Relaxed structures from a DFT study of interstitial H near the interface of amorphous Al2O3 on amorphous In3GaZn2O8

They can include metastable forms and reference structures, such as a clean host or a free molecule. Learned potentials proposed many of the starting structures, and made any amorphous part.

A periodic cell (Al52Ga10HIn30O158Zn20, charge -1), relaxed in r2SCAN:
271
Lattice="11 0 0 0 11 0 0 0 26.1985" pbc="T T T"
O 0.561 10.011 0.038
In 8.242 3.616 0.35
O 7.524 9.417 0.283
In 2.58 3.695 0.637
O 5.507 7.13 0.582
Zn 3.636 0.341 0.762
In 9.443 9.007 0.946
Zn 7.428 0.276 1.042
O 9.23 5.307 0.951
O 5.961 3.227 1.135
Ga 5.704 5.255 1.052
In 3.452 7.449 1.105
O 1.309 7.694 1.123
O 3.824 5.212 1.427
In 0.141 5.971 1.409
O 9.396 10.965 1.524
Zn 10.987 2.395 1.617
O 3.253 9.687 1.734
O 9.117 2.516 1.811
O 3.312 2.039 1.927
Zn 1.294 9.789 1.896
O 1.015 3.988 2.261
O 5.988 0.142 2.42
O 9.335 7.561 2.436
O 0.864 0.823 2.541
Zn 8.443 5.76 2.679
In 5.37 2.116 2.775
O 6.508 5.667 2.762
Ga 10.123 0.098 3.233
O 3.878 7.263 3.177
Zn 4.078 5.179 3.423
Ga 2.311 1.563 3.467
H 8.61 10.119 3.503
O 0.5 6.539 3.609
In 4.178 9.448 3.603
O 0.127 9.486 3.564
Zn 8.815 2.773 3.658
O 7.12 1.994 4.025
O 9.407 4.564 4.049
Ga 10.113 7.775 4.119
O 4.687 3.524 4.18
O 3.498 0.381 4.293
In 0.605 4.458 4.303
Zn 2.238 7.143 4.291
O 5.982 8.943 4.389
In 7.142 10.699 4.355
O 9.929 1.364 4.545
In 6.367 6.899 4.597
O 2.608 5.31 4.826
O 1.72 2.6 4.887
O 8.478 7.161 5.069
O 2.828 8.74 5.236
Zn 1.061 9.576 5.308
In 6.238 2.919 5.661
O 6.806 5.023 5.727
O 10.789 8.142 5.894
O 6.196 0.563 6.048
O 8.561 10.167 6
Zn 4.203 0.539 6.086
In 8.923 5.015 6.085
In 3.051 3.947 6.238
O 0.1 4.872 6.31
O 5.07 6.917 6.297
In 9.165 1.058 6.508
Zn 1.162 1.604 6.515
O 4.422 2.432 6.621
O 8.094 2.965 6.761
O 1.119 10.677 6.86
Zn 0.376 6.604 7.028
In 8.827 8.368 6.965
In 3.834 8.281 7.129
Zn 5.813 5.503 7.358
O 10.597 2.067 7.482
O 4.254 10.309 7.638
O 9.351 6.41 7.702
O 2.077 2.851 7.767
O 1.751 7.769 7.883
In 6.446 10.74 7.992
O 4.12 4.739 8.12
O 7.099 8.705 8.135
Ga 0.892 9.474 8.206
O 8.335 0.617 8.462
In 3.967 2.562 8.713
O 10.15 9.139 8.824
O 5.909 1.709 8.904
In 7.745 2.769 8.868
O 6.792 4.821 8.945
In 0.345 3.04 9.11
Zn 8.592 5.599 9.291
O 4.308 8.056 9.293
O 9.408 3.851 9.739
Zn 2.281 7.505 9.829
O 1.766 9.678 9.836
In 3.905 10.134 9.86
O 3.206 1.105 10.019
In 4.812 5.19 10.084
In 6.525 8.211 10.065
In 9.223 0.075 10.229
O 6.016 10.276 10.258
O 10.805 1.367 10.396
O 1.802 3.726 10.419
Ga 10.154 8.041 10.365
O 8.498 7.192 10.462
Zn 1.439 0.443 10.666
O 4.618 3.235 10.734
O 0.537 6.911 10.659
Zn 5.928 1.583 10.909
O 7.917 1.663 10.942
O 3.189 6.287 11.081
O 6.003 6.463 11.21
O 9.841 9.51 11.546
Ga 2.984 2.716 11.565
In 9.239 2.936 11.864
In 1.423 5.291 11.869
O 3.704 9.521 12.008
Zn 7.883 6.346 12.167
O 2.076 1.261 12.33
In 4.461 7.468 12.307
O 10.825 4.012 12.47
O 7.966 4.508 12.64
O 6.248 8.587 12.623
O 5.257 1.233 12.694
Zn 5.497 10.353 12.743
O 2.884 4.041 12.86
O 10.009 1.38 13.308
Ga 9.916 8.944 13.314
O 8.689 7.547 13.517
Ga 0.826 1.421 13.62
In 2.442 9.467 13.643
O 0.617 8.356 13.735
O 3.383 7.523 14.01
O 0.926 5.639 14.062
Ga 5.878 2.025 14.201
Al 10.965 4.202 14.198
O 5.67 3.873 14.256
Al 7.507 4.18 14.306
Zn 3.831 4.445 14.374
O 7.689 2.385 14.483
In 7.119 8.515 14.557
O 1.293 10.928 14.591
O 6.338 10.453 14.653
O 0.939 2.853 14.757
O 9.401 9.905 14.829
Al 0.756 7.081 14.963
O 9.46 4.451 15.113
In 9.148 1.059 15.22
O 7.279 5.671 15.363
O 3.073 9.385 15.71
Al 3.64 7.634 15.849
O 5.242 1.556 15.933
O 4.041 5.759 15.888
O 10.211 7.24 15.869
O 5.62 7.67 15.911
Al 8.96 5.971 15.973
O 1.925 6.897 16.237
Al 6.146 0.051 16.282
O 3.012 3.515 16.285
Al 9.763 8.946 16.317
Al 1.827 10.511 16.275
Al 5.758 5.84 16.382
Al 1.24 2.626 16.524
O 8.077 8.432 16.609
O 10.398 2.038 16.7
Al 2.372 5.189 16.678
O 7.832 0.37 16.787
O 2.081 1.127 16.877
O 0.286 9.712 16.937
Al 4.535 2.852 16.962
O 0.649 4.319 17.01
O 5.723 4.172 17.221
Al 9.774 3.588 17.339
O 5.497 9.833 17.376
Al 6.531 8.265 17.474
O 8.88 5.171 17.556
O 8.034 2.878 17.787
O 6.599 6.41 17.95
O 3.867 7.748 17.851
Al 7.254 4.443 18.105
O 2.596 10.244 18.213
Al 7.915 1.226 18.333
Al 4.096 9.401 18.345
O 2.55 5.302 18.432
O 4.204 2.025 18.463
Al 2.539 1.124 18.72
Al 0.837 9.626 18.675
O 1.433 2.585 18.766
Al 2.705 6.965 18.926
O 10.196 3.497 19.142
Al 1.099 4.381 19.06
O 1.32 8 19.136
O 6.466 0.611 19.151
O 6.825 8.559 19.227
O 10.148 9.111 19.27
O 9.326 0.894 19.355
O 0.029 5.765 19.401
O 0.799 0.23 19.531
Al 10.884 1.864 19.512
Al 7.2 6.826 19.673
O 7.485 4.747 19.852
Al 9.423 5.046 19.907
Al 10.651 7.444 19.88
Al 5.074 1.556 19.977
O 8.912 6.82 20.005
O 4.532 9.377 20.127
Al 6.377 10.009 20.285
Al 9.476 10.372 20.267
O 3.337 0.894 20.414
O 3.418 6.804 20.529
O 5.919 6.409 20.844
O 1.823 4.328 20.872
O 5.921 2.843 20.958
O 7.966 10.238 21.068
O 0.448 1.92 21.248
Al 6.127 4.65 21.301
Al 4.822 7.782 21.286
O 5.563 0.38 21.378
Al 0.974 0.209 21.46
O 2.072 9.817 21.494
Al 3.789 10.484 21.493
O 9.834 4.633 21.582
Al 2.938 5.506 21.612
O 0.144 7.422 21.583
O 10.425 10.427 21.725
O 6.169 8.8 21.944
Al 1.375 3.11 22.071
O 4.36 4.587 22.16
Al 6.508 1.687 22.314
Al 1.695 8.156 22.343
Al 0.098 5.756 22.485
O 3.619 8.294 22.561
O 8.173 2.291 22.685
Al 7.538 9.597 22.658
O 7.175 4.865 22.801
O 1.879 6.302 22.774
Al 8.816 4.111 22.945
O 2.781 2.46 22.982
O 0.616 4.046 23.31
O 3.982 10.921 23.298
O 1.069 0.429 23.407
O 8.969 8.907 23.443
Al 10.454 9.992 23.417
Al 4.159 3.446 23.511
O 7.006 0.092 23.564
O 5.596 2.425 23.677
O 9.771 5.884 23.698
O 0.75 8.786 23.79
Al 2.686 0.918 23.881
O 4.983 6.417 24.001
Al 6.534 5.769 24.209
Al 4.132 7.886 24.186
Al 8.556 1.522 24.274
Al 9.208 7.371 24.366
Al 5.407 10.791 24.388
O 9.85 0.323 24.523
O 9.327 3.386 24.577
O 7.516 7.132 24.811
O 5.356 9.076 24.8
Al 0.064 3.818 24.949
Al 0.553 0.601 25.348
O 4.021 3.432 25.286
O 2.813 7.99 25.32
O 2.37 0.8 25.562
Al 5.677 2.541 25.6
O 6.589 4.649 25.569
Al 1.045 8.378 25.557
O 7.481 1.803 25.673
O 10.281 7.736 25.706
O 5.136 0.793 25.798
Al 6.504 8.201 25.839
O 0.355 2.308 25.866
O 1.032 4.906 25.939

A periodic cell (Al52Ga10HIn30O158Zn20, charge +1), relaxed in r2SCAN:
271
Lattice="11 0 0 0 11 0 0 0 26.1985" pbc="T T T"
Ga 5.027 4.915 0.01
O 0.322 10.068 0.188
O 7.64 9.559 0.25
In 8.098 3.573 0.388
In 2.338 3.66 0.75
Zn 3.606 0.308 0.774
O 5.846 3.168 0.94
O 5.634 7.346 0.877
Zn 7.52 0.414 1.121
O 9.111 5.158 1.117
In 9.445 9.065 1.121
O 3.719 5.275 1.248
In 3.363 7.507 1.163
O 1.223 7.754 1.187
In 10.983 6.029 1.472
O 8.948 2.142 1.646
Zn 10.863 2.233 1.693
H 6.004 6.947 1.776
O 3.223 9.698 1.778
O 3.233 2.028 1.904
Zn 1.276 9.794 1.99
O 5.958 0.193 2.342
O 0.84 3.848 2.295
O 9.428 7.471 2.454
O 8.855 10.54 2.561
O 0.799 0.728 2.654
In 5.334 2.154 2.699
Zn 8.289 5.765 2.773
O 6.418 6.119 2.942
O 3.867 7.289 3.151
Zn 4.49 5.334 3.288
Ga 2.304 1.516 3.49
Zn 8.862 2.797 3.502
O 0.567 6.472 3.631
In 4.217 9.444 3.621
O 0.221 9.391 3.671
Ga 10.211 10.985 3.767
O 7.159 2.031 3.914
O 9.381 4.565 4.041
O 4.842 3.615 4.054
Ga 10.223 7.706 4.164
In 7.205 10.8 4.167
O 3.587 0.399 4.271
In 0.653 4.401 4.331
Zn 2.327 7.05 4.353
O 6.077 9.069 4.36
O 10.04 1.616 4.572
O 2.709 5.23 4.739
In 6.491 7.072 4.814
O 1.794 2.569 4.904
O 8.594 7.241 5.117
O 2.943 8.686 5.248
Zn 1.206 9.484 5.4
O 8.993 10.282 5.418
In 6.328 3.005 5.573
O 6.885 5.093 5.765
O 10.903 8.1 5.948
Zn 4.378 0.59 6.038
O 6.427 0.586 6.022
In 8.996 5.021 6.118
In 3.112 3.975 6.24
O 0.158 4.863 6.317
O 5.131 6.966 6.385
In 9.148 1.157 6.456
Zn 1.214 1.595 6.539
O 4.542 2.482 6.558
O 8.13 3.025 6.757
In 8.987 8.472 6.911
O 1.211 10.669 6.871
Zn 0.434 6.571 7.124
In 3.881 8.332 7.177
Zn 5.861 5.495 7.393
O 10.641 2.036 7.496
O 4.326 10.375 7.599
O 2.151 2.848 7.745
O 9.429 6.443 7.706
O 1.82 7.784 7.91
O 7.221 8.777 7.962
In 6.457 10.792 8.013
O 4.167 4.744 8.124
Ga 0.969 9.498 8.239
O 8.399 0.57 8.356
In 4.027 2.571 8.692
O 10.205 9.177 8.791
O 5.962 1.736 8.908
In 7.787 2.803 8.861
O 6.848 4.835 8.966
In 0.398 3.04 9.106
Zn 8.665 5.61 9.284
O 4.399 8.108 9.28
O 9.464 3.861 9.712
Zn 2.309 7.541 9.857
In 6.589 8.194 9.912
O 1.841 9.678 9.86
In 3.985 10.164 9.901
O 3.261 1.116 9.999
In 4.839 5.206 10.103
In 9.277 0.091 10.169
O 6.121 10.244 10.179
Ga 10.178 8.065 10.348
O 10.864 1.361 10.373
O 1.854 3.76 10.39
O 8.518 7.229 10.411
O 0.551 6.923 10.627
Zn 1.499 0.455 10.671
O 4.655 3.25 10.731
Zn 5.979 1.653 10.928
O 7.968 1.682 10.862
O 3.227 6.333 11.075
O 6.039 6.522 11.159
O 9.877 9.533 11.513
Ga 3.012 2.753 11.557
In 9.252 2.957 11.85
In 1.448 5.322 11.851
O 3.753 9.562 12.018
Zn 7.887 6.39 12.141
O 2.113 1.299 12.321
In 4.515 7.509 12.302
O 10.856 4.022 12.421
O 7.968 4.533 12.595
O 5.318 1.247 12.686
O 6.276 8.603 12.663
O 2.915 4.087 12.838
Zn 5.535 10.368 12.807
O 10.017 1.397 13.279
Ga 9.933 8.968 13.29
O 8.718 7.564 13.489
Ga 0.834 1.442 13.589
In 2.463 9.478 13.642
O 0.633 8.384 13.729
O 0.929 5.666 14.029
O 3.408 7.541 14
Al 10.966 4.23 14.149
Ga 5.894 2.064 14.201
O 5.689 3.91 14.244
Al 7.537 4.216 14.277
Zn 3.853 4.498 14.355
O 7.707 2.415 14.461
In 7.151 8.518 14.569
O 1.313 10.956 14.57
O 0.935 2.882 14.722
O 6.351 10.458 14.674
O 9.402 9.919 14.81
Al 0.757 7.097 14.949
O 9.457 4.491 15.042
In 9.145 1.072 15.195
O 7.291 5.701 15.355
O 3.063 9.391 15.725
Al 3.64 7.638 15.842
O 5.247 1.577 15.924
O 4.046 5.769 15.892
O 10.213 7.257 15.859
O 5.619 7.686 15.925
Al 8.979 5.972 15.956
O 1.923 6.892 16.23
Al 6.145 0.069 16.288
O 3.003 3.524 16.275
Al 9.762 8.962 16.301
Al 1.813 10.53 16.258
Al 5.767 5.855 16.372
Al 1.226 2.64 16.473
O 8.078 8.465 16.616
O 10.393 2.053 16.675
Al 2.375 5.191 16.683
O 7.833 0.389 16.784
O 2.054 1.146 16.879
Al 4.535 2.874 16.942
O 0.278 9.732 16.929
O 0.645 4.306 17.041
O 5.729 4.186 17.214
Al 9.786 3.58 17.372
O 5.491 9.856 17.397
O 8.899 5.17 17.542
Al 6.53 8.28 17.468
O 8.043 2.891 17.799
O 6.618 6.417 17.949
O 3.853 7.748 17.861
Al 7.265 4.461 18.087
O 2.581 10.265 18.226
Al 7.926 1.239 18.324
Al 4.071 9.404 18.325
O 4.196 2.042 18.444
O 2.544 5.295 18.444
Al 2.535 1.144 18.697
Al 0.815 9.622 18.66
O 1.424 2.571 18.832
Al 2.68 6.964 18.923
Al 1.1 4.367 19.075
O 1.301 8.004 19.143
O 6.468 0.642 19.151
O 10.189 3.492 19.178
O 6.813 8.568 19.229
O 10.128 9.094 19.263
O 9.319 0.896 19.369
O 0.038 5.754 19.457
O 0.771 0.195 19.571
Al 10.881 1.856 19.554
Al 7.197 6.838 19.665
Al 5.061 1.583 19.948
O 7.474 4.741 19.851
Al 9.423 5.039 19.933
Al 10.648 7.444 19.903
O 8.904 6.81 20.032
O 4.518 9.374 20.138
Al 6.371 10.038 20.233
Al 9.47 10.361 20.256
O 3.318 0.917 20.4
O 3.365 6.816 20.542
O 5.885 6.417 20.819
O 1.829 4.305 20.925
O 5.856 2.863 20.983
O 7.947 10.219 21.051
Al 6.13 4.665 21.25
O 0.433 1.886 21.297
Al 4.788 7.791 21.26
O 5.541 0.382 21.351
Al 3.788 10.53 21.441
Al 0.963 0.163 21.451
O 9.818 4.629 21.621
Al 2.898 5.528 21.644
O 0.129 7.427 21.625
O 2.107 9.78 21.567
O 10.41 10.39 21.729
O 6.136 8.759 22.004
Al 1.344 3.091 22.115
Al 6.474 1.662 22.3
O 4.356 4.682 22.26
Al 1.68 8.121 22.41
Al 0.057 5.75 22.521
Al 7.532 9.57 22.632
O 8.116 2.312 22.693
O 7.165 4.94 22.744
O 3.642 8.074 22.666
O 1.824 6.27 22.836
O 2.753 2.408 23.038
Al 8.782 4.118 22.964
O 3.952 10.834 23.261
O 1.02 0.384 23.432
O 0.583 4.02 23.367
Al 10.44 10.004 23.427
O 6.958 0.051 23.528
Al 4.128 3.42 23.475
O 8.96 8.915 23.459
O 5.528 2.366 23.665
O 9.724 5.886 23.748
Al 2.658 0.819 23.881
O 0.711 8.781 23.875
Al 6.584 5.826 24.159
Al 8.554 1.545 24.259
Al 4.085 7.799 24.315
Al 5.375 10.666 24.321
Al 9.201 7.403 24.404
O 9.826 0.348 24.542
O 9.282 3.358 24.609
O 4.915 6.254 24.597
O 7.483 7.189 24.832
O 5.337 8.985 24.863
Al 10.997 3.829 24.995
O 4.008 3.54 25.284
Al 0.513 0.608 25.351
O 6.663 4.575 25.37
O 2.748 8.017 25.403
Al 5.681 2.307 25.513
O 2.317 0.662 25.564
O 7.435 1.722 25.626
Al 0.944 8.393 25.647
O 5.032 0.675 25.709
O 10.203 7.731 25.805
O 0.396 2.32 25.928
Al 6.578 8.301 25.926
O 0.892 4.952 26.019

A periodic cell (Al52Ga10HIn30O158Zn20, charge -1), relaxed in r2SCAN:
271
Lattice="11 0 0 0 11 0 0 0 26.1985" pbc="T T T"
Ga 5.079 5.133 0.079
O 0.32 10.066 0.146
O 7.532 9.445 0.282
In 8.071 3.607 0.407
In 2.357 3.655 0.698
O 5.538 7.042 0.663
Zn 3.616 0.326 0.783
O 5.882 3.242 0.97
Zn 7.436 0.366 1.065
O 9.096 5.216 1.069
In 3.358 7.497 1.141
In 9.401 9.049 1.094
O 1.21 7.75 1.155
O 3.649 5.249 1.281
In 0.014 6.002 1.458
O 8.963 2.191 1.636
Zn 10.87 2.259 1.67
O 3.223 9.682 1.741
O 3.229 2.031 1.899
Zn 1.266 9.793 1.962
H 6.184 6.613 2.228
O 5.916 0.205 2.318
O 0.837 3.888 2.255
O 9.429 7.485 2.454
O 8.836 10.56 2.495
O 0.787 0.737 2.613
In 5.335 2.181 2.683
Zn 8.403 5.771 2.809
O 6.47 6.042 2.984
O 3.865 7.273 3.142
Zn 4.26 5.277 3.324
Ga 2.289 1.506 3.48
Zn 8.846 2.768 3.503
O 0.555 6.47 3.62
In 4.186 9.434 3.62
O 0.218 9.402 3.654
Ga 10.189 10.987 3.724
O 7.138 2.02 3.919
O 9.377 4.54 4.044
O 4.83 3.618 4.056
In 7.175 10.791 4.147
Ga 10.228 7.723 4.162
O 6.088 9.02 4.249
O 3.54 0.371 4.276
In 0.632 4.388 4.317
Zn 2.298 7.067 4.361
O 10.041 1.605 4.563
O 2.685 5.231 4.732
O 1.777 2.572 4.892
In 6.483 7.079 4.88
O 8.595 7.212 5.102
O 2.926 8.681 5.256
Zn 1.195 9.512 5.397
O 8.966 10.268 5.376
In 6.294 2.994 5.579
O 6.867 5.094 5.762
O 10.902 8.102 5.945
O 6.375 0.544 6.009
Zn 4.333 0.575 6.047
In 8.986 4.999 6.128
In 3.069 3.988 6.27
O 0.157 4.852 6.312
In 9.126 1.133 6.442
O 5.087 6.951 6.402
Zn 1.189 1.589 6.527
O 4.501 2.474 6.554
O 8.106 3.01 6.749
In 8.977 8.466 6.911
O 1.195 10.665 6.894
Zn 0.419 6.562 7.128
In 3.84 8.32 7.209
Zn 5.842 5.484 7.405
O 10.612 2.02 7.491
O 4.29 10.369 7.633
O 9.416 6.435 7.707
O 2.119 2.833 7.76
O 1.789 7.767 7.943
O 7.193 8.762 7.956
In 6.43 10.778 8.017
O 4.143 4.726 8.135
Ga 0.943 9.486 8.257
O 8.371 0.571 8.356
In 4.006 2.551 8.69
O 10.178 9.164 8.82
O 5.936 1.721 8.911
In 7.775 2.786 8.86
O 6.833 4.819 8.974
In 0.368 3.029 9.098
Zn 8.645 5.607 9.284
O 4.37 8.089 9.319
O 9.449 3.86 9.736
Zn 2.294 7.514 9.885
In 6.573 8.177 9.916
O 1.811 9.675 9.886
In 3.951 10.166 9.911
O 3.209 1.13 10.031
In 4.831 5.194 10.11
In 9.226 0.059 10.186
O 6.091 10.235 10.22
O 10.796 1.375 10.413
O 1.8 3.726 10.425
O 8.514 7.204 10.445
Ga 10.173 8.045 10.373
Zn 1.428 0.439 10.679
O 4.635 3.237 10.742
O 0.55 6.909 10.691
Zn 5.964 1.669 10.934
O 7.943 1.689 10.887
O 3.213 6.295 11.11
O 6.036 6.488 11.201
Ga 2.986 2.697 11.54
O 9.888 9.508 11.558
In 9.275 2.946 11.842
In 1.434 5.284 11.881
O 3.744 9.539 12.031
Zn 7.875 6.359 12.161
O 2.081 1.248 12.339
In 4.506 7.49 12.308
O 10.811 4.062 12.519
O 5.289 1.224 12.692
O 7.99 4.512 12.678
O 6.274 8.586 12.683
Zn 5.549 10.351 12.74
O 2.874 4.012 12.852
O 10.005 1.402 13.32
Ga 9.931 8.913 13.312
O 8.712 7.512 13.546
Ga 0.825 1.411 13.617
In 2.446 9.455 13.636
O 0.628 8.334 13.774
O 3.397 7.528 14.012
Ga 5.875 1.991 14.221
Al 10.982 4.194 14.245
O 0.987 5.603 14.159
O 5.638 3.847 14.264
Al 7.444 4.162 14.301
Zn 3.807 4.446 14.358
O 7.677 2.387 14.524
In 7.152 8.537 14.57
O 1.28 10.909 14.584
O 6.359 10.481 14.673
O 0.944 2.827 14.773
O 9.388 9.887 14.826
Al 0.764 7.071 15.005
In 9.15 1.051 15.219
O 9.532 4.411 15.27
O 7.289 5.621 15.401
O 3.074 9.384 15.731
Al 3.642 7.632 15.839
O 4.031 5.751 15.879
O 10.216 7.233 15.908
O 5.621 7.661 15.915
O 5.237 1.549 15.958
Al 8.961 5.971 16.013
Al 6.153 0.054 16.302
O 3.002 3.505 16.292
O 1.933 6.912 16.289
Al 9.756 8.941 16.318
Al 1.81 10.503 16.257
Al 5.743 5.834 16.381
Al 1.238 2.61 16.534
O 8.074 8.419 16.626
O 10.403 2.017 16.723
Al 2.369 5.181 16.671
O 7.843 0.357 16.803
O 2.08 1.109 16.877
O 0.273 9.716 16.936
Al 4.522 2.851 16.959
O 0.66 4.31 17.034
O 5.698 4.173 17.237
Al 9.775 3.613 17.262
O 5.491 9.834 17.389
Al 6.515 8.256 17.468
O 8.883 5.199 17.622
O 8.03 2.893 17.75
O 3.87 7.737 17.86
O 6.587 6.407 17.951
Al 7.245 4.448 18.087
O 2.577 10.241 18.241
Al 7.918 1.249 18.32
Al 4.071 9.393 18.321
O 2.545 5.285 18.435
O 4.181 2.019 18.459
Al 2.522 1.117 18.706
Al 0.809 9.623 18.666
O 1.422 2.567 18.77
Al 2.662 6.961 18.89
Al 1.077 4.368 19.038
O 6.459 0.635 19.142
O 10.19 3.499 19.116
O 1.287 8.002 19.133
O 6.802 8.559 19.227
O 10.116 9.108 19.266
O 9.302 0.907 19.373
O 0.033 5.768 19.428
O 0.766 0.211 19.543
Al 10.864 1.867 19.501
Al 7.179 6.827 19.664
O 7.445 4.733 19.84
Al 9.411 5.041 19.858
Al 10.628 7.447 19.887
Al 5.05 1.565 19.955
O 8.889 6.811 20.009
O 4.505 9.377 20.126
Al 6.357 10.024 20.24
Al 9.449 10.373 20.259
O 3.292 0.914 20.418
O 3.354 6.819 20.51
O 5.866 6.411 20.811
O 1.809 4.299 20.885
O 5.858 2.843 20.963
O 7.932 10.223 21.055
Al 6.103 4.646 21.222
Al 4.769 7.789 21.239
O 5.523 0.372 21.344
O 0.428 1.906 21.251
Al 0.955 0.188 21.442
O 2.076 9.789 21.538
Al 3.769 10.516 21.453
O 9.803 4.632 21.561
Al 2.883 5.521 21.594
O 0.103 7.44 21.604
O 10.401 10.416 21.72
O 6.122 8.758 21.969
Al 1.334 3.101 22.092
O 4.336 4.66 22.188
Al 6.455 1.656 22.311
Al 1.658 8.134 22.383
Al 0.037 5.753 22.477
O 3.612 8.127 22.621
Al 7.495 9.58 22.638
O 8.109 2.299 22.68
O 7.161 4.913 22.687
O 1.812 6.273 22.782
Al 8.78 4.116 22.916
O 2.74 2.459 23.049
O 0.547 4.032 23.325
O 3.936 10.86 23.265
O 1.024 0.421 23.405
O 8.934 8.925 23.442
Al 10.412 10.01 23.414
O 6.911 0.052 23.524
Al 4.12 3.478 23.49
O 5.509 2.402 23.645
O 9.701 5.896 23.692
O 0.695 8.798 23.842
Al 2.655 0.864 23.88
Al 6.555 5.792 24.084
Al 8.566 1.595 24.271
Al 4.062 7.808 24.266
O 4.888 6.253 24.397
Al 9.171 7.399 24.372
Al 5.349 10.698 24.357
O 9.814 0.36 24.52
O 9.269 3.378 24.577
O 7.452 7.157 24.758
O 5.298 8.999 24.853
Al 10.985 3.833 24.965
Al 0.509 0.61 25.337
O 4.038 3.62 25.295
O 6.613 4.543 25.307
O 2.72 7.991 25.355
Al 5.67 2.434 25.509
O 2.313 0.683 25.559
O 7.424 1.744 25.621
Al 0.927 8.393 25.619
O 5.024 0.763 25.707
O 10.178 7.747 25.76
O 0.371 2.322 25.885
Al 6.494 8.181 25.897
O 0.89 4.953 25.968
